Relaxed structures from a DFT study of Cl on O's site in amorphous In-Ga-Zn oxide (In:Ga:Zn = 2:1:1)

They can include metastable forms and reference structures, such as a clean host or a free molecule. Learned potentials proposed many of the starting structures, and made any amorphous part.

A periodic cell (ClGa18In36O98Zn18, charge +1), relaxed in r2SCAN:
171
Lattice="12.9428 0 0 0 12.9428 0 0 0 12.9428" pbc="T T T"
O 6.985 8.921 0.094
O 9.727 3.969 0.257
In 12.364 9.373 0.488
O 2.395 12.563 0.487
O 9.957 0.954 0.672
In 3.676 1.349 0.744
O 9.986 8.694 0.705
Zn 5.487 10.098 0.704
In 1.436 6.481 0.788
Zn 7.043 7.167 0.814
Zn 8.475 9.92 0.921
In 4.953 4.975 1.056
O 12.552 1.775 1.242
O 3.651 9.549 1.243
O 11.271 11.266 1.228
O 6.059 11.783 1.372
Cl 0.833 4.346 1.948
Ga 8.931 4.588 1.907
O 12.466 7.725 1.859
Zn 2.592 11.254 1.873
Zn 9.309 12.372 1.919
In 7.04 2.101 2.024
O 5.51 6.869 2.008
O 6.781 4.241 2.11
O 8.345 6.405 2.081
O 0.816 10.326 2.051
In 10.729 2.072 2.216
In 10.361 7.238 2.246
O 5.021 1.76 2.362
O 10.639 5.197 2.59
Ga 12.374 11.578 2.646
Ga 0.697 1.733 2.678
O 3.683 4.755 2.713
O 2.236 7.047 2.728
O 8.94 2.922 2.791
O 8.422 10.652 2.791
O 7.749 0.327 2.924
In 4.139 8.166 2.919
Ga 6.719 11.579 3.064
O 2.411 1.812 3.164
In 0.896 8.627 3.242
O 0.378 0.003 3.406
O 10.521 0.289 3.428
O 5.51 9.781 3.382
O 3.194 12.066 3.476
Ga 2.108 5.318 3.637
In 6.506 5.795 3.592
Zn 11.991 4.531 3.689
O 12.265 2.603 3.753
In 4.16 3.046 3.778
O 11.677 10.492 3.952
O 10.031 7.892 4.229
O 2.8 9.162 4.526
In 9.585 10.101 4.477
Ga 2.565 0.445 4.612
O 0.377 5.582 4.559
O 5.075 7.126 4.622
In 8.815 0.863 4.663
In 4.193 10.862 4.819
O 6.088 12.036 4.77
Zn 6.199 8.69 4.894
In 12.041 0.838 4.984
O 5.493 4.368 4.973
O 2.735 4.325 5.075
O 0.209 8.489 5.112
O 7.894 5.569 5.217
O 7.255 2.204 5.26
O 3.989 1.628 5.371
Zn 5.831 0.897 5.462
Zn 11.401 7.714 5.518
O 7.921 9.178 5.486
Zn 8.652 7.331 5.613
O 8.865 11.875 5.642
Ga 12.5 10.305 5.675
O 1.172 1.222 5.793
O 10.331 1.706 5.838
Ga 7.081 3.946 5.871
In 4.193 5.772 6.109
O 3.03 12.126 6.147
Ga 2.117 8.617 6.21
O 12.259 12.09 6.224
O 10.86 9.656 6.331
O 5.38 9.877 6.3
Ga 0.627 5.766 6.374
O 2.216 6.756 6.397
In 2.393 2.833 6.548
In 7.164 10.957 6.722
O 12.068 6.708 7.036
O 0.865 9.813 7.029
Zn 10.304 11.498 7.017
Zn 0.746 12.843 7.349
O 5.933 12.916 7.347
O 5.362 6.978 7.422
O 0.875 4.294 7.503
Ga 4.015 12.845 7.531
Ga 9.971 1.684 7.617
O 3.718 4.249 7.573
O 8.886 7.551 7.584
O 6.863 4.328 7.684
O 3.208 8.964 7.747
Ga 5.018 8.787 7.79
Zn 12.584 8.444 7.882
O 2.971 1.389 8.032
O 8.189 1.841 8.089
O 10.43 0.03 8.25
In 7.223 6.407 8.2
O 8.766 10.767 8.184
O 10.539 3.235 8.381
Zn 5.209 3.634 8.625
O 0.182 1.53 8.715
Zn 10.554 6.493 8.696
Ga 9.168 9.056 8.717
O 6.436 9.402 8.737
Ga 6.827 0.845 8.8
Zn 2.375 4.905 8.797
O 3.866 11.602 8.843
Zn 8.582 3.617 8.916
In 2.124 10.345 8.904
O 10.962 8.587 8.98
O 0.446 11.688 9.023
In 12.418 3.654 9.142
O 8.925 5.512 9.281
Ga 1.901 1.574 9.517
O 5.519 1.927 9.454
O 0.793 8.679 9.522
In 11.861 0.178 9.755
O 11.972 5.686 9.835
Zn 9.085 12.16 9.75
O 1.632 3.336 10.072
O 6.574 6.856 10.13
O 7.306 12.717 10.212
O 2.448 6.049 10.268
In 12.201 9.935 10.272
O 4.686 4.32 10.428
O 10.719 11.311 10.517
O 8.693 8.873 10.563
O 2.389 0.436 10.8
O 10.036 0.8 10.84
O 7.84 3.437 10.826
In 0.57 6.962 10.753
In 6.522 9.094 10.813
In 4.213 12.175 10.794
In 4.65 6.342 10.992
O 4.504 8.36 11.112
O 2.578 10.785 11.062
O 11.675 3.177 11.173
In 7.874 5.527 11.181
In 5.913 2.574 11.437
O 11.706 8.327 11.627
O 12.736 0.332 11.687
In 2.881 4.067 11.677
O 5.63 10.858 11.694
Ga 9.877 8.191 11.814
In 11.167 5.063 11.932
Ga 1.369 12.155 11.895
O 9.57 6.397 12.021
O 0.111 10.757 12.04
O 4.997 0.648 12.085
In 9.232 2.25 12.05
In 3.02 9.164 12.221
In 0.188 2.276 12.294
O 0.192 5.559 12.334
In 10.77 12.335 12.414
In 6.895 12.508 12.43
O 6.286 5.798 12.522
O 1.295 8.151 12.535
O 3.304 5.821 12.841
O 7.326 1.683 12.896
O 2.084 2.579 12.877
O 4.592 3.227 12.905
O 8.735 11.607 12.941

A periodic cell (ClGa18In36O98Zn18, charge +1), relaxed in HSE06:
171
Lattice="12.9428 0 0 0 12.9428 0 0 0 12.9428" pbc="T T T"
O 8.723 11.626 0.018
O 6.98 8.916 0.109
O 9.771 3.968 0.214
In 12.389 9.371 0.48
O 2.423 12.554 0.471
O 9.957 0.957 0.69
In 3.691 1.341 0.691
O 9.941 8.668 0.71
Zn 5.488 10.099 0.706
In 1.47 6.458 0.769
Zn 7.027 7.149 0.814
Zn 8.468 9.929 0.93
In 4.943 4.954 1.05
O 3.652 9.548 1.242
O 11.301 11.24 1.196
O 12.541 1.825 1.261
O 6.07 11.783 1.371
Cl 0.831 4.351 1.94
Ga 9.024 4.609 1.865
O 12.446 7.769 1.87
Zn 2.596 11.264 1.881
Zn 9.259 12.408 1.929
In 7.009 2.125 2.02
O 8.358 6.361 2.046
O 5.497 6.855 2.008
O 6.673 4.217 2.14
O 0.824 10.325 2.069
In 10.718 2.061 2.236
In 10.361 7.259 2.25
O 4.983 1.76 2.329
O 10.685 5.231 2.572
Ga 12.37 11.551 2.636
Ga 0.679 1.736 2.699
O 8.93 2.964 2.72
O 3.657 4.745 2.7
O 2.238 7.047 2.708
O 8.417 10.683 2.804
O 7.719 0.371 2.945
In 4.146 8.163 2.918
Ga 6.712 11.601 3.067
O 2.374 1.825 3.22
In 0.913 8.615 3.225
O 0.324 0.007 3.386
O 10.475 0.313 3.441
O 5.49 9.785 3.388
O 3.168 12.065 3.498
Ga 2.104 5.318 3.633
In 6.483 5.766 3.581
Zn 12.007 4.531 3.691
O 12.239 2.601 3.765
In 4.144 3.046 3.756
O 11.639 10.525 3.963
O 10.023 7.897 4.227
O 2.815 9.154 4.53
In 9.574 10.102 4.482
Ga 2.578 0.457 4.635
O 0.386 5.59 4.559
O 5.077 7.115 4.61
In 8.8 0.851 4.692
In 4.192 10.865 4.816
O 6.082 12.041 4.769
Zn 6.177 8.697 4.898
In 12.028 0.825 4.978
O 5.478 4.36 4.974
O 2.734 4.338 5.076
O 0.211 8.527 5.081
O 7.875 5.572 5.19
O 7.266 2.207 5.279
O 3.996 1.65 5.361
Zn 5.828 0.904 5.474
Zn 11.421 7.731 5.494
O 7.913 9.182 5.468
Zn 8.64 7.332 5.613
Ga 12.492 10.314 5.669
O 8.856 11.871 5.652
O 1.17 1.22 5.806
O 10.33 1.668 5.857
Ga 7.072 3.956 5.86
In 4.193 5.774 6.1
O 3.072 12.139 6.139
Ga 2.119 8.626 6.209
O 12.252 12.094 6.222
O 10.863 9.658 6.331
O 5.388 9.89 6.312
Ga 0.637 5.773 6.375
O 2.219 6.768 6.392
In 2.405 2.838 6.537
In 7.169 10.954 6.707
O 12.079 6.721 7.016
O 0.858 9.808 7.022
Zn 10.297 11.493 7.031
O 5.364 6.985 7.403
Zn 0.702 12.867 7.369
O 5.94 12.919 7.36
O 0.881 4.296 7.497
Ga 4.023 12.846 7.54
Ga 9.991 1.674 7.637
O 3.725 4.255 7.556
O 8.845 7.558 7.587
O 6.87 4.338 7.671
O 3.206 8.981 7.748
Ga 5.014 8.787 7.792
Zn 12.56 8.456 7.882
O 2.982 1.396 8.023
O 8.214 1.835 8.107
In 7.208 6.404 8.207
O 8.745 10.756 8.185
O 10.448 0.021 8.279
O 10.569 3.224 8.385
Zn 5.216 3.646 8.614
O 0.191 1.514 8.745
Zn 10.553 6.496 8.714
Ga 9.14 9.048 8.73
Ga 6.84 0.849 8.804
Zn 2.396 4.902 8.796
O 6.407 9.38 8.775
O 3.842 11.613 8.849
Zn 8.602 3.616 8.917
In 2.108 10.344 8.905
O 10.938 8.587 8.988
O 0.434 11.676 9.032
In 12.445 3.652 9.134
O 8.919 5.511 9.27
Ga 1.923 1.569 9.513
O 5.547 1.944 9.45
O 0.77 8.681 9.525
In 11.872 0.172 9.792
O 11.995 5.686 9.823
Zn 9.101 12.163 9.757
O 1.68 3.333 10.044
O 6.566 6.83 10.132
O 7.333 12.739 10.221
O 2.454 6.063 10.259
In 12.191 9.93 10.287
O 4.683 4.327 10.416
O 10.729 11.318 10.549
O 8.679 8.864 10.577
In 0.589 6.962 10.747
O 2.387 0.417 10.79
O 7.851 3.437 10.84
In 6.513 9.079 10.835
In 4.212 12.151 10.793
O 10.063 0.817 10.875
In 4.655 6.327 11.006
O 2.602 10.763 11.053
O 11.764 3.19 11.154
In 7.878 5.523 11.173
O 4.524 8.331 11.189
In 5.927 2.571 11.423
O 11.692 8.351 11.643
O 12.739 0.305 11.72
In 2.899 4.039 11.657
O 5.642 10.861 11.688
Ga 9.869 8.18 11.824
In 11.194 5.055 11.895
Ga 1.383 12.138 11.891
O 9.591 6.377 11.968
O 0.164 10.72 12.026
O 5.005 0.638 12.051
In 9.213 2.24 12.074
In 3.018 9.164 12.23
In 0.191 2.242 12.314
O 0.181 5.601 12.336
In 10.749 12.339 12.434
In 6.888 12.505 12.424
O 6.292 5.774 12.52
O 1.316 8.132 12.541
O 3.305 5.776 12.827
O 7.315 1.68 12.901
O 2.09 2.564 12.855
O 4.598 3.216 12.869

A periodic cell (ClGa18In36O98Zn18, charge -1), relaxed in r2SCAN:
171
Lattice="12.9428 0 0 0 12.9428 0 0 0 12.9428" pbc="T T T"
O 4.518 3.185 0.003
O 9.116 4.182 0.095
O 6.93 8.926 0.121
O 2.473 12.485 0.427
In 12.28 9.458 0.495
O 9.918 0.973 0.636
In 1.09 6.358 0.665
O 9.932 8.713 0.662
Zn 5.43 10.113 0.707
In 3.64 1.312 0.773
Zn 6.966 7.168 0.83
O 11.717 3.432 0.889
Zn 8.436 9.938 0.88
In 4.874 4.964 1.081
O 11.175 11.282 1.237
O 3.606 9.556 1.25
O 12.684 0.893 1.396
O 6.029 11.795 1.367
O 12.368 7.781 1.841
Ga 8.799 4.59 1.937
Zn 2.563 11.255 1.892
Zn 9.3 12.37 1.889
In 7.027 2.1 2.022
Cl 1.167 4.17 2.005
O 5.442 6.892 2.008
O 0.753 10.411 2.012
O 8.252 6.445 2.115
In 10.816 2.043 2.151
O 6.744 4.235 2.186
In 10.254 7.282 2.225
O 5.01 1.777 2.385
O 10.552 5.254 2.538
O 2.159 7.045 2.629
Ga 12.329 11.775 2.61
Ga 0.731 1.555 2.744
O 8.957 2.877 2.748
O 8.403 10.654 2.762
O 7.752 0.318 2.909
O 3.841 4.861 2.88
In 4.077 8.167 2.91
Ga 6.71 11.572 3.05
In 0.877 8.666 3.144
O 2.449 1.75 3.18
O 10.58 0.284 3.413
Zn 12.049 4.509 3.407
O 5.504 9.786 3.373
O 3.247 12.07 3.461
In 6.391 5.792 3.622
O 12.332 2.57 3.69
Ga 2.135 5.391 3.655
O 0.499 12.832 3.706
In 4.138 3.038 3.832
O 11.651 10.588 3.91
O 9.989 7.93 4.215
In 9.599 10.138 4.445
O 0.339 5.576 4.467
O 2.792 9.18 4.476
Ga 2.52 0.391 4.643
In 8.842 0.939 4.596
O 5.037 7.161 4.652
In 4.197 10.853 4.817
O 6.1 12.046 4.769
Zn 6.2 8.699 4.879
In 12.043 0.89 5.04
O 0.206 8.562 5.024
O 2.697 4.319 5.086
O 5.46 4.364 5.067
O 7.256 2.239 5.247
O 7.857 5.592 5.201
O 3.976 1.611 5.415
Zn 11.424 7.72 5.412
O 7.919 9.231 5.448
Zn 5.833 0.926 5.46
Zn 8.623 7.354 5.635
Ga 12.486 10.375 5.614
O 8.889 11.936 5.596
O 10.319 1.777 5.819
O 1.16 1.256 5.862
Ga 7.077 3.98 5.905
In 4.161 5.784 6.142
Ga 2.061 8.634 6.148
O 3.022 12.107 6.141
Ga 0.584 5.758 6.301
O 2.181 6.769 6.275
O 10.875 9.68 6.311
O 5.397 9.887 6.313
O 12.196 12.128 6.276
In 2.362 2.861 6.591
In 7.169 11.031 6.614
O 12.075 6.76 6.932
O 0.839 9.854 6.971
Zn 10.288 11.516 7.011
O 5.91 12.934 7.33
Zn 0.69 12.899 7.391
O 0.849 4.323 7.473
O 5.323 6.961 7.479
Ga 3.988 12.869 7.528
Ga 9.928 1.733 7.597
O 3.683 4.282 7.609
O 8.772 7.578 7.594
O 6.856 4.357 7.723
O 3.179 8.974 7.685
Zn 12.473 8.487 7.817
Ga 4.994 8.784 7.787
O 8.144 1.871 8.046
O 2.923 1.38 8.05
O 8.704 10.791 8.142
O 10.367 0.073 8.238
In 7.182 6.429 8.336
O 10.513 3.261 8.388
Zn 5.183 3.66 8.642
O 0.15 1.586 8.718
Ga 9.068 9.075 8.71
Ga 6.794 0.879 8.783
Zn 2.317 4.956 8.818
O 6.404 9.288 8.804
In 2.085 10.367 8.845
O 3.849 11.595 8.82
Zn 8.563 3.654 8.922
Zn 10.529 6.529 8.9
O 10.879 8.608 8.975
O 0.387 11.718 9.024
In 12.39 3.74 9.192
O 5.453 1.921 9.423
O 8.915 5.537 9.359
O 0.727 8.756 9.443
Ga 1.856 1.607 9.546
In 11.797 0.28 9.745
O 12.159 5.815 9.688
Zn 9.041 12.2 9.722
O 1.684 3.387 10.017
In 12.175 10.029 10.223
O 7.273 12.746 10.193
O 2.406 6.133 10.269
O 6.593 6.778 10.289
O 4.625 4.277 10.466
O 10.665 11.373 10.483
O 8.659 8.895 10.574
O 7.736 3.379 10.746
In 0.54 7.071 10.704
O 2.349 0.394 10.753
O 9.995 0.879 10.835
In 4.153 12.137 10.796
In 6.485 9.025 10.87
O 2.523 10.743 11.027
In 4.62 6.283 11.069
O 11.755 3.356 11.175
O 4.485 8.301 11.225
In 5.84 2.561 11.426
In 7.985 5.412 11.381
O 12.682 0.377 11.645
O 11.707 8.45 11.595
In 2.824 3.957 11.719
O 5.594 10.846 11.688
Ga 9.896 8.195 11.767
O 9.761 6.399 11.943
Ga 1.325 12.196 11.893
O 0.053 10.824 12.034
O 4.947 0.639 12.059
In 9.14 2.29 12.06
In 2.959 9.151 12.236
In 10.744 12.355 12.392
In 6.846 12.508 12.405
In 11.272 4.979 12.491
O 1.23 8.138 12.518
In 12.877 2.209 12.606
O 6.247 5.728 12.592
O 1.965 2.432 12.833
O 7.253 1.67 12.894
O 3.177 5.722 12.852
O 8.691 11.623 12.901

A periodic cell (ClGa18In36O98Zn18, charge -1), relaxed in HSE06:
171
Lattice="12.9428 0 0 0 12.9428 0 0 0 12.9428" pbc="T T T"
O 8.719 4.346 0.148
O 6.822 8.942 0.217
O 11.17 3.296 0.369
O 2.523 12.44 0.406
In 1.209 6.312 0.532
In 12.266 9.512 0.546
In 3.699 1.252 0.728
O 9.713 8.529 0.697
Zn 5.361 10.167 0.747
O 9.797 0.921 0.783
Zn 6.884 7.175 0.882
Zn 8.375 9.924 0.883
In 4.868 4.923 1.046
O 3.53 9.557 1.248
O 11.203 11.286 1.251
O 12.624 1.158 1.382
O 6.038 11.832 1.374
Cl 0.829 4.153 1.913
O 12.271 7.885 1.902
Zn 2.483 11.258 1.916
In 7.01 2.099 2.018
Ga 8.727 4.627 1.962
O 5.334 6.818 2.018
Zn 9.24 12.387 1.961
In 10.795 2.102 2.138
O 0.708 10.377 2.116
O 6.62 4.205 2.246
O 8.155 6.458 2.248
In 10.212 7.267 2.287
O 4.986 1.73 2.359
O 2.107 6.997 2.527
O 10.511 5.244 2.553
O 8.927 2.916 2.727
O 3.602 4.702 2.668
Ga 12.249 11.675 2.725
Ga 0.703 1.595 2.775
O 8.398 10.687 2.769
In 4.066 8.168 2.894
O 7.706 0.354 2.991
Ga 6.697 11.598 3.056
In 0.873 8.591 3.168
O 2.395 1.786 3.262
O 5.497 9.794 3.345
O 10.547 0.308 3.447
Ga 2.054 5.317 3.548
O 3.205 12.069 3.461
Zn 11.94 4.551 3.566
In 6.433 5.824 3.619
O 0.397 12.849 3.635
O 12.249 2.604 3.72
In 4.15 3.055 3.759
O 11.582 10.561 4.063
O 10.008 7.952 4.278
O 0.34 5.614 4.441
O 2.846 9.134 4.42
In 9.555 10.15 4.45
O 5.071 7.166 4.624
Ga 2.603 0.43 4.656
In 8.847 0.933 4.65
In 4.204 10.846 4.786
O 6.107 12.021 4.782
Zn 6.189 8.726 4.873
In 12.021 0.892 5.029
O 2.677 4.371 5.038
O 5.444 4.393 4.979
O 0.288 8.61 5.085
O 7.856 5.582 5.213
O 7.263 2.235 5.26
Zn 11.535 7.702 5.337
Zn 5.848 0.914 5.444
O 4.031 1.686 5.362
O 7.924 9.258 5.421
O 8.921 11.903 5.645
Zn 8.62 7.349 5.68
Ga 12.57 10.41 5.723
O 1.183 1.222 5.848
O 10.324 1.763 5.869
Ga 7.045 3.981 5.866
In 4.163 5.805 6.086
Ga 2.108 8.701 6.144
O 3.229 12.191 6.077
Ga 0.672 5.795 6.275
O 2.23 6.821 6.253
O 5.403 9.873 6.329
O 12.12 12.177 6.295
In 2.424 2.847 6.514
O 11.104 9.619 6.587
In 7.171 11.023 6.62
O 1.2 10.257 6.72
O 12.114 6.699 6.842
Zn 10.311 11.477 7.082
O 6.006 12.919 7.341
O 0.927 4.324 7.417
Zn 0.62 12.906 7.403
O 3.775 4.23 7.491
O 5.289 6.954 7.46
Ga 4.086 12.882 7.529
Ga 9.982 1.709 7.65
O 8.514 7.629 7.588
O 6.827 4.303 7.68
O 3.179 8.946 7.747
Ga 4.998 8.77 7.811
Zn 11.995 8.337 7.891
O 3.004 1.385 7.988
O 8.199 1.866 8.058
O 8.691 10.728 8.166
O 10.372 0.054 8.339
In 7.102 6.331 8.324
O 10.599 3.211 8.469
Zn 5.199 3.585 8.625
O 0.212 1.575 8.729
In 2.06 10.429 8.743
Ga 6.877 0.857 8.802
Zn 2.498 4.902 8.756
Ga 8.83 8.989 8.812
O 3.863 11.618 8.793
O 6.362 9.297 8.886
Zn 8.591 3.595 8.962
In 12.516 3.781 9.037
O 0.349 11.731 9.062
O 10.607 8.447 9.214
O 0.529 8.836 9.21
O 8.809 5.472 9.347
O 5.511 1.864 9.432
Ga 1.948 1.584 9.481
Zn 10.433 6.452 9.498
O 12.277 5.873 9.684
Zn 9.068 12.058 9.716
In 11.816 0.352 9.826
O 1.957 3.364 9.905
O 2.604 6.288 9.993
O 7.382 12.749 10.216
O 6.555 6.751 10.272
In 12.193 10.083 10.309
O 4.7 4.252 10.446
In 0.79 7.14 10.407
O 10.701 11.444 10.579
O 2.393 0.399 10.735
O 8.521 8.889 10.707
O 7.801 3.339 10.78
In 4.184 12.123 10.759
O 2.563 10.727 10.92
O 10.189 1.095 11.021
In 4.597 6.268 11.027
In 6.398 9.006 10.953
O 12.377 3.556 11.065
In 5.941 2.522 11.416
In 7.926 5.397 11.394
O 4.469 8.263 11.371
O 9.94 6.326 11.624
O 12.728 0.313 11.714
In 2.938 3.766 11.689
O 11.609 8.63 11.712
O 5.585 10.865 11.705
Ga 9.852 8.178 11.796
Ga 1.379 12.192 11.87
O 4.99 0.617 12.019
O 0.256 10.722 12.078
In 2.917 9.217 12.224
In 9.231 2.449 12.273
In 11.658 5.133 12.295
O 1.285 8.011 12.286
In 6.88 12.505 12.406
In 12.896 2.214 12.547
In 10.674 12.453 12.458
O 6.18 5.79 12.589
O 3.119 5.587 12.729
O 7.29 1.65 12.917
O 2.004 2.373 12.874
O 4.602 3.129 12.916
O 8.69 11.586 12.902
